Relaxed surfaces of SiSe2 (I-43m)

Miller indices refer to the conventional cell with roughly a = 10.4 Å. A slab's termination, or an adsorbate's site, needn't be the most stable one. Unless it was free, the lattice is the bulk crystal's, which may come from another functional.

A (110) slab (24 Se and 12 Si atoms), relaxed in r2SCAN with the first 12 atoms held:
36
Lattice="9.1529 0 0 -3.051 8.6295 0 0 0 28.8467" pbc="T T F"
Se 3.808 5.385 12.398
Si 4.576 3.236 12.555
Se 6.859 3.376 12.626
Si 1.525 5.393 12.555
Se 0.897 7.592 12.626
Se 3.948 2.075 14.423
Se 0.64 4.414 14.423
Se 6.859 3.376 16.22
Se 0.897 7.592 16.22
Si 4.576 3.236 16.292
Si 1.525 5.393 16.292
Se 3.808 5.385 16.449
Se 3.699 8.354 7.203
Se 7.135 3.062 8.681
Se 0.964 7.73 8.79
Si 7.572 0.775 8.86
Se 0.809 0.943 8.873
Si -1.21 7.73 9.48
Se 6.547 6.166 10.195
Si 7.645 4.139 10.608
Si 4.781 0.022 10.777
Se 3.748 2.075 10.778
Se 0.773 4.184 10.756
Se 7.022 0.012 10.973
Se -2.33 6.625 17.874
Se 3.686 2.124 18.09
Se 0.707 4.226 18.069
Si -1.573 4.515 18.069
Si 1.354 8.588 18.239
Se 3.631 8.228 18.651
Si 7.691 1.435 19.367
Se 0.62 1.077 19.973
Si -1.793 7.397 19.987
Se 6.967 3.486 20.057
Se 0.508 7.747 20.165
Se 6.643 6.272 21.644

A (100) slab (24 Se and 12 Si atoms), relaxed in r2SCAN with the first 18 atoms held:
36
Lattice="10.5689 0 0 0 10.5689 0 0 0 23.259" pbc="T T F"
Si 2.642 0 9.592
Si 7.927 0 9.592
Si 0 2.642 9.592
Si 0 7.927 9.592
Se 9.137 1.432 10.903
Se 1.432 9.137 10.903
Se 3.852 1.311 11.025
Se 1.311 3.852 11.025
Se 9.258 6.717 11.025
Se 6.717 9.258 11.025
Si 5.284 0 12.234
Si 0 5.284 12.234
Se 6.595 1.432 13.444
Se 9.137 3.974 13.444
Se 1.432 6.595 13.444
Se 3.974 9.137 13.444
Se 3.852 3.852 13.566
Se 6.717 6.717 13.566
Si 5.284 0 6.762
Si 0 5.284 6.762
Se 6.774 1.23 8.046
Se 9.338 3.795 8.046
Se 1.23 6.774 8.046
Se 3.795 9.338 8.046
Se 1.453 1.453 8.27
Se 9.116 9.116 8.27
Si 5.223 2.707 14.908
Si 2.707 5.223 14.908
Si 7.862 5.346 14.908
Si 5.346 7.862 14.908
Se 6.723 3.846 16.214
Se 3.846 6.723 16.214
Se 3.685 1.966 16.495
Se 1.966 3.685 16.495
Se 8.603 6.884 16.495
Se 6.884 8.603 16.495

A (211) slab (36 Se and 18 Si atoms), relaxed in r2SCAN with the first 27 atoms held:
54
Lattice="9.1529 0 0 0 14.9467 0 0 0 28.0466" pbc="T T F"
Se 3.691 3.822 11.298
Se 3.948 7.473 11.265
Se 3.691 11.124 11.298
Si 4.576 5.605 12.426
Si 4.576 9.342 12.426
Se 6.999 1.797 12.467
Se 6.999 13.15 12.467
Se 6.859 5.676 12.566
Se 6.859 9.27 12.566
Se 0.757 3.822 13.373
Se 0.757 11.124 13.373
Si 7.627 3.737 13.505
Si 7.627 11.21 13.505
Se 0.64 7.473 13.604
Se 3.808 5.448 14.575
Si 1.525 5.605 14.583
Si 1.525 9.342 14.583
Se 3.808 9.499 14.575
Se 6.999 0 15.579
Se 6.742 3.651 15.612
Se 6.742 11.296 15.612
Si 7.627 1.868 16.741
Si 7.627 13.078 16.741
Se 0.897 5.676 16.782
Se 0.897 9.27 16.782
Se 0.757 1.797 16.881
Se 0.757 13.15 16.881
Se 0.525 3.47 6.792
Se 1.076 14.821 7.033
Se 3.954 10.435 7.437
Se 1.686 11.074 7.589
Si 1.341 1.968 8.033
Se 3.798 2.098 7.959
Si 1.83 13.218 8.449
Se 6.993 3.626 9.018
Se 3.972 13.716 9.03
Se 6.964 11.367 9.066
Se 6.93 0.07 9.26
Si 4.687 11.564 9.272
Si 4.846 3.226 9.492
Si 7.831 1.874 10.329
Se 0.928 1.962 10.321
Si 7.739 13.14 10.3
Se 0.818 13.116 10.52
Se 3.882 14.934 16.807
Si 1.707 11.247 17.358
Si 1.079 3.726 18.239
Se 3.523 3.535 18.307
Se 3.694 11.352 18.326
Si 4.402 1.508 18.493
Si 4.5 13.593 18.497
Se 6.666 1.932 18.81
Se 6.726 12.957 18.832
Se 3.928 14.921 20.236

A (111) slab (48 Se and 24 Si atoms), relaxed in r2SCAN with the first 24 atoms held:
72
Lattice="14.9467 0 0 7.4733 12.9442 0 0 0 26.2205" pbc="T T F"
Si 5.605 1.079 10.886
Si 9.342 1.079 10.886
Si 3.737 4.315 10.886
Si 11.21 4.315 10.886
Si 5.605 7.551 10.886
Si 9.342 7.551 10.886
Se 14.947 4.414 13.052
Se 11.296 10.737 13.052
Se 18.598 10.737 13.052
Se 5.448 1.07 13.169
Se 9.499 1.07 13.169
Se 3.651 4.183 13.169
Se 11.296 4.183 13.169
Se 5.676 7.691 13.169
Se 9.27 7.691 13.169
Se 13.15 7.592 13.309
Se 16.744 7.592 13.309
Se 14.947 10.704 13.309
Si 13.078 5.393 13.937
Si 16.815 5.393 13.937
Si 11.21 8.629 13.937
Si 18.683 8.629 13.937
Si 13.078 11.866 13.937
Si 16.815 11.866 13.937
Se 11.286 2.188 6.949
Se 17.056 5.341 6.881
Se 3.613 2.047 6.987
Se 7.368 8.658 6.961
Se 14.998 2.15 7.14
Se 9.441 11.654 7.085
Se 20.406 11.879 7.106
Si 9.602 9.296 7.812
Si 18.252 12.867 7.813
Si 16.852 3.493 7.867
Si 13.084 2.766 8.03
Si 5.996 9.971 8.032
Si 3.262 0.163 8.068
Se 7.474 0.118 9.945
Se 3.861 6.413 9.926
Se 11.118 6.42 9.958
Se 11.191 0.016 10.137
Se 13.256 3.532 10.115
Se 9.331 9.676 10.13
Se 20.228 9.721 10.131
Se 11.428 12.567 10.117
Se 5.664 3.247 10.227
Se 16.81 3.246 10.163
Se 9.279 3.29 10.249
Se 7.464 6.377 10.29
Se 3.038 1.575 15.265
Se 14.626 2.038 15.551
Se 20.684 11.915 15.717
Se 16.948 5.095 16.21
Se 12.853 5.357 16.198
Se 18.809 8.5 16.221
Se 11.072 8.572 16.248
Se 13.077 12.002 16.232
Se 16.848 12.003 16.225
Si 16.528 2.832 16.51
Se 7.411 8.619 16.477
Se 11.164 2.166 16.619
Si 9.262 9.844 16.589
Si 20.465 9.965 16.817
Si 18.905 12.865 16.82
Si 3.755 0.231 16.928
Si 13.246 3.171 16.918
Se 9.198 11.857 17.359
Se 1.579 2.356 18.738
Se 4.083 1.254 18.821
Se 14.094 3.396 18.951
Se 20.177 10.289 19.05
Se 19.207 12.467 19.037
